Relaxed structures: In0.5625Ga0.4375P/In0.4375Ga0.5625As0.875P0.125 on GaP0.5Sb0.5(001)

Each layer is strained to the substrate's lattice, and an alloy is one quasirandom cell.

Bulk In0.5625Ga0.4375P, strained in its (001) plane (7 Ga, 9 In and 16 P atoms), relaxed in r2SCAN+rVV10:
32
Lattice="8.1628 0 0 0 8.1628 0 0 0 11.1961" pbc="T T T"
Ga 4.124 4.119 0.75
In 8.13 4.113 0.75
In 4.119 8.126 0.758
In 8.122 8.117 0.761
P 2.142 4.19 2.071
P 6.03 4.083 2.184
P 2.04 8.051 2.217
P 6.118 0.003 2.329
In 2.057 2.092 3.524
Ga 6.101 2.097 3.543
Ga 2.06 6.065 3.509
Ga 6.103 6.071 3.527
P 0 6.012 4.787
P 4.08 6.027 4.816
P 4.188 2.14 4.927
P 8.053 2.149 4.896
Ga 4.115 4.121 6.235
Ga 8.127 4.118 6.228
In 4.115 8.128 6.248
In 8.121 8.126 6.244
P 2.041 4.086 7.469
P 6.12 4.192 7.586
P 2.047 0.006 7.67
P 6.107 8.056 7.787
In 2.064 2.105 9.07
In 6.103 2.097 9.075
In 2.062 6.066 9.065
Ga 6.106 6.067 9.068
P 8.055 6.105 10.406
P 0.004 2.042 10.526
P 4.194 6.011 10.496
P 4.083 2.152 10.616

Bulk In0.4375Ga0.5625As0.875P0.125, strained in its (001) plane (14 As, 9 Ga, 7 In and 2 P atoms), relaxed in r2SCAN+rVV10:
32
Lattice="8.1628 0 0 0 8.1628 0 0 0 11.7067" pbc="T T T"
Ga 4.143 4.108 0.771
In 8.114 4.096 0.753
In 4.171 8.143 0.818
In 8.065 8.147 0.801
As 2.141 4.181 2.18
As 6.03 4.084 2.319
As 2.028 8.053 2.298
P 6.127 8.156 2.436
Ga 6.091 2.026 3.69
In 2.076 2.072 3.707
Ga 2.03 6.08 3.739
Ga 6.138 6.13 3.714
P 8.144 6.021 5.027
As 8.053 2.136 5.112
As 4.107 6.124 5.132
As 4.196 2.031 5.218
Ga 4.135 4.099 6.547
Ga 8.1 4.143 6.494
In 8.106 8.099 6.521
Ga 4.137 8.14 6.565
As 2.026 4.091 7.805
As 2.137 8.161 7.918
As 6.125 4.107 8.008
As 6.023 8.151 8.12
In 2.07 2.077 9.456
Ga 6.089 2.081 9.462
In 2.08 6.092 9.462
Ga 6.086 6.093 9.463
As 8.064 2.028 10.894
As 8.057 6.136 10.869
As 4.177 2.139 11.016
As 4.193 6.031 10.99

A superlattice of the two layers (20 As, 24 Ga, 24 In and 28 P atoms), relaxed in r2SCAN:
96
Lattice="8.1628 0 0 0 8.1628 0 0 0 34.3581" pbc="T T T"
Ga 4.127 4.129 0.746
In 8.128 4.158 0.687
In 8.131 8.083 0.726
In 4.11 8.118 0.802
P 2.128 4.178 2.046
P 6.046 4.11 2.163
P 2.02 8.055 2.226
P 6.14 8.145 2.324
In 2.045 2.095 3.525
Ga 6.116 2.1 3.517
Ga 2.055 6.056 3.5
Ga 6.11 6.071 3.538
P 0.005 6.008 4.794
P 4.078 6.024 4.812
P 4.196 2.141 4.904
P 8.049 2.15 4.898
Ga 4.117 4.117 6.23
Ga 8.128 4.116 6.231
In 4.116 8.131 6.243
In 8.123 8.126 6.248
P 2.042 4.084 7.468
P 6.122 4.19 7.585
P 2.05 0.008 7.674
P 6.107 8.056 7.79
In 2.062 2.11 9.073
In 6.107 2.101 9.081
In 2.06 6.063 9.068
Ga 6.11 6.063 9.071
P 8.055 6.098 10.422
P 0.007 2.049 10.54
P 4.194 5.999 10.492
P 4.082 2.164 10.612
In 4.117 8.128 11.919
Ga 4.122 4.119 11.964
In 8.133 4.112 11.981
In 8.12 8.119 11.967
P 2.15 4.193 13.312
P 6.021 4.077 13.41
P 2.063 8.046 13.391
P 6.089 0.009 13.503
In 2.084 2.06 14.726
Ga 2.087 6.096 14.731
Ga 6.085 6.094 14.718
Ga 6.071 2.073 14.76
P 8.15 6.109 15.939
P 8.062 2.042 16.048
P 4.106 6.047 16.071
P 4.175 2.123 16.2
Ga 4.124 4.132 17.493
In 8.127 4.115 17.495
In 8.085 8.121 17.503
In 4.151 8.119 17.57
As 2.143 4.182 18.931
As 6.024 4.106 19.034
As 2.015 8.048 19.048
P 6.14 8.137 19.144
Ga 6.091 2.024 20.391
In 2.073 2.069 20.445
Ga 6.138 6.132 20.45
Ga 2.026 6.078 20.485
As 8.042 2.136 21.837
P 8.139 6.022 21.769
As 4.203 2.027 21.941
As 4.108 6.125 21.871
Ga 8.096 4.14 23.227
Ga 4.136 4.094 23.278
Ga 4.139 8.142 23.301
In 8.105 8.104 23.259
As 2.025 4.088 24.539
As 6.125 4.104 24.744
As 2.137 8.161 24.657
As 6.022 8.15 24.859
In 2.069 2.078 26.195
Ga 6.091 2.081 26.199
In 2.078 6.089 26.204
Ga 6.087 6.091 26.202
As 8.062 2.023 27.633
As 8.054 6.141 27.616
As 4.196 6.022 27.73
As 4.179 2.148 27.751
Ga 4.149 4.105 29.233
In 8.112 4.092 29.194
In 4.17 8.148 29.242
In 8.059 8.153 29.265
As 2.129 4.179 30.626
As 2.048 8.06 30.733
As 6.047 4.078 30.785
P 6.097 0.003 30.888
Ga 6.08 2.02 32.175
In 2.082 2.07 32.156
Ga 2.03 6.089 32.173
Ga 6.138 6.14 32.167
P 8.155 6.123 33.444
As 8.071 2.032 33.569
As 4.099 6.045 33.569
As 4.173 2.12 33.707
